Relaxed crystal structures

CaMn(SeO3)2 (Pc), relaxed in r2SCAN+U:
{"group": "Pc", "cell": {"a": 8.323, "b": 5.292, "c": 6.382, "beta": 103.29}, "sites": [["Mn", "2a", 0.993, 0.2498, 0.015], ["Ca", "2a", 0.491, 0.2489, 0.0047], ["Se", "2a", 0.7188, 0.2522, 0.5815], ["Se", "2a", 0.1978, 0.2486, 0.5743], ["O", "2a", 0.7636, 0.5436, 0.4892], ["O", "2a", 0.9045, 0.097, 0.6525], ["O", "2a", 0.616, 0.1007, 0.3519], ["O", "2a", 0.2285, 0.9447, 0.4933], ["O", "2a", 0.0979, 0.3998, 0.3421], ["O", "2a", 0.3948, 0.3701, 0.6263]]}

CaMn(CO3)2 (P21/c), relaxed in r2SCAN+U:
{"group": "P2_1/c", "cell": {"a": 8.18, "b": 4.398, "c": 6.391, "beta": 90.88}, "sites": [["Ca", "2a", 0, 0, 0], ["Mn", "2b", 0.5, 0, 0], ["C", "4e", 0.2615, 0.0207, 0.6337], ["O", "4e", 0.1185, 0.5863, 0.1748], ["O", "4e", 0.2696, 0.2221, 0.0403], ["O", "4e", 0.3916, 0.6246, 0.1877]]}

CaMnSi2O6 (C2), relaxed in r2SCAN+U:
{"group": "C2", "cell": {"a": 10.015, "b": 9.388, "c": 5.325, "beta": 106.32}, "sites": [["Mn", "2a", 0, 0.9, 0], ["Mn", "2b", 0, 0.7353, 0.5], ["Ca", "2b", 0, 0.0971, 0.5], ["Ca", "2a", 0, 0.3038, 0], ["Si", "4c", 0.2938, 0.0873, 0.0109], ["Si", "4c", 0.2902, 0.9101, 0.4984], ["O", "4c", 0.127, 0.0956, 0.9289], ["O", "4c", 0.3795, 0.231, 0.1146], ["O", "4c", 0.3434, 0.016, 0.763], ["O", "4c", 0.122, 0.9035, 0.3993], ["O", "4c", 0.3624, 0.762, 0.5904], ["O", "4c", 0.349, 0.9725, 0.258]]}

MgMnSi2O6 (C2), relaxed in r2SCAN+U:
{"group": "C2", "cell": {"a": 9.599, "b": 9.038, "c": 5.086, "beta": 103.88}, "sites": [["Mn", "2a", 0, 0.903, 0], ["Mn", "2b", 0, 0.7262, 0.5], ["Mg", "2b", 0, 0.1007, 0.5], ["Mg", "2a", 0, 0.2662, 0], ["Si", "4c", 0.2947, 0.0886, 0.9738], ["Si", "4c", 0.2986, 0.9114, 0.4793], ["O", "4c", 0.1212, 0.0986, 0.8891], ["O", "4c", 0.3739, 0.2334, 0.1134], ["O", "4c", 0.3524, 0.0498, 0.6981], ["O", "4c", 0.1248, 0.9149, 0.4078], ["O", "4c", 0.3801, 0.7673, 0.6188], ["O", "4c", 0.3472, 0.9496, 0.1923]]}

CdMnSi2O6 (C2), relaxed in r2SCAN+U:
{"group": "C2", "cell": {"a": 10.002, "b": 9.433, "c": 5.361, "beta": 108.11}, "sites": [["Mn", "2a", 0, 0.9, 0], ["Mn", "2b", 0, 0.7434, 0.5], ["Cd", "2b", 0, 0.1012, 0.5], ["Cd", "2a", 0, 0.2821, 0], ["Si", "4c", 0.2976, 0.0876, 1.0173], ["Si", "4c", 0.2945, 0.9177, 0.5101], ["O", "4c", 0.1276, 0.0888, 0.9243], ["O", "4c", 0.3777, 0.2352, 0.1138], ["O", "4c", 0.3473, 0.0213, 0.7735], ["O", "4c", 0.1241, 0.9086, 0.404], ["O", "4c", 0.3666, 0.7673, 0.6034], ["O", "4c", 0.352, 0.9809, 0.2757]]}

SrMnSi2O6 (C2), relaxed in r2SCAN+U:
{"group": "C2", "cell": {"a": 10.173, "b": 9.833, "c": 5.272, "beta": 104.38}, "sites": [["Mn", "2a", 0, 0.895, 0], ["Mn", "2b", 0, 0.7406, 0.5], ["Sr", "2b", 0, 0.1049, 0.5], ["Sr", "2a", 0, 0.3262, 0], ["Si", "4c", 0.2906, 0.0954, 0.0079], ["Si", "4c", 0.2837, 0.9195, 0.4849], ["O", "4c", 0.1291, 0.1037, 0.953], ["O", "4c", 0.3819, 0.2283, 0.1149], ["O", "4c", 0.3287, 0.0283, 0.7404], ["O", "4c", 0.1196, 0.9026, 0.3885], ["O", "4c", 0.3572, 0.7806, 0.5737], ["O", "4c", 0.3446, 0.9802, 0.2434]]}

MnAl2SiO6 (C2), relaxed in r2SCAN+U:
{"group": "C2", "cell": {"a": 9.322, "b": 8.718, "c": 5.036, "beta": 100.47}, "sites": [["Mn", "2a", 0, 0.9, 0], ["Mn", "2b", 0, 0.7306, 0.5], ["Al", "2b", 0, 0.0977, 0.5], ["Al", "2a", 0, 0.2728, 0], ["Si", "4c", 0.3014, 0.0877, 0.9498], ["Al", "4c", 0.3057, 0.9084, 0.4576], ["O", "4c", 0.1205, 0.1078, 0.8682], ["O", "4c", 0.3679, 0.2323, 0.1198], ["O", "4c", 0.3593, 0.0703, 0.665], ["O", "4c", 0.1164, 0.9362, 0.3948], ["O", "4c", 0.3995, 0.7582, 0.6488], ["O", "4c", 0.3583, 0.9296, 0.1269]]}

MnAl2SiO6 (C2), relaxed in r2SCAN+U:
{"group": "C2", "cell": {"a": 9.223, "b": 8.912, "c": 4.983, "beta": 99.26}, "sites": [["Mn", "2a", 0, 0.905, 0], ["Mn", "2b", 0, 0.0853, 0.5], ["Al", "2b", 0, 0.7282, 0.5], ["Al", "2a", 0, 0.2707, 0], ["Si", "4c", 0.3109, 0.0862, 0.9589], ["Al", "4c", 0.3099, 0.9024, 0.4602], ["O", "4c", 0.1319, 0.1045, 0.905], ["O", "4c", 0.3893, 0.2166, 0.1537], ["O", "4c", 0.3613, 0.074, 0.6518], ["O", "4c", 0.1189, 0.8829, 0.3955], ["O", "4c", 0.3993, 0.7661, 0.665], ["O", "4c", 0.3593, 0.9269, 0.1233]]}

PbMnSi2O6 (C2), relaxed in r2SCAN+U:
{"group": "C2", "cell": {"a": 10.529, "b": 9.952, "c": 5.33, "beta": 105.76}, "sites": [["Mn", "2a", 0, 0.895, 0], ["Mn", "2b", 0, 0.7657, 0.5], ["Pb", "2b", 0, 0.1432, 0.5], ["Pb", "2a", 0, 0.3541, 0], ["Si", "4c", 0.2816, 0.1277, 0.0087], ["Si", "4c", 0.2722, 0.9485, 0.4848], ["O", "4c", 0.128, 0.1636, 0.9557], ["O", "4c", 0.3867, 0.2477, 0.1172], ["O", "4c", 0.3012, 0.0556, 0.7372], ["O", "4c", 0.1143, 0.9175, 0.3785], ["O", "4c", 0.3568, 0.8156, 0.5699], ["O", "4c", 0.3217, 1.0165, 0.247]]}

CaMnSi2O6 (C2), relaxed in r2SCAN:
{"group": "C2", "cell": {"a": 10.01, "b": 9.394, "c": 5.317, "beta": 106.45}, "sites": [["Mn", "2a", 0, 0.9, 0], ["Mn", "2b", 0, 0.7399, 0.5], ["Ca", "2b", 0, 0.0989, 0.5], ["Ca", "2a", 0, 0.3052, 0], ["Si", "4c", 0.2943, 0.0884, 0.0117], ["Si", "4c", 0.2903, 0.9116, 0.4982], ["O", "4c", 0.1273, 0.0971, 0.9296], ["O", "4c", 0.3807, 0.2319, 0.1169], ["O", "4c", 0.3434, 0.0171, 0.7635], ["O", "4c", 0.1217, 0.9055, 0.3976], ["O", "4c", 0.3618, 0.7632, 0.5901], ["O", "4c", 0.3492, 0.973, 0.2576]]}
